Relaxed crystal structures

Ra4Bi2O (I4mm), relaxed in r2SCAN+rVV10:
{"group": "I4mm", "cell": {"a": 5.414, "c": 19.328}, "sites": [["Ra", "2a", 0, 0, 0], ["Ra", "2a", 0, 0, 0.3461], ["Ra", "4b", 0, 0.5, 0.1644], ["Bi", "2a", 0, 0, 0.5295], ["Bi", "2a", 0, 0, 0.8028], ["O", "2a", 0, 0, 0.1431]]}
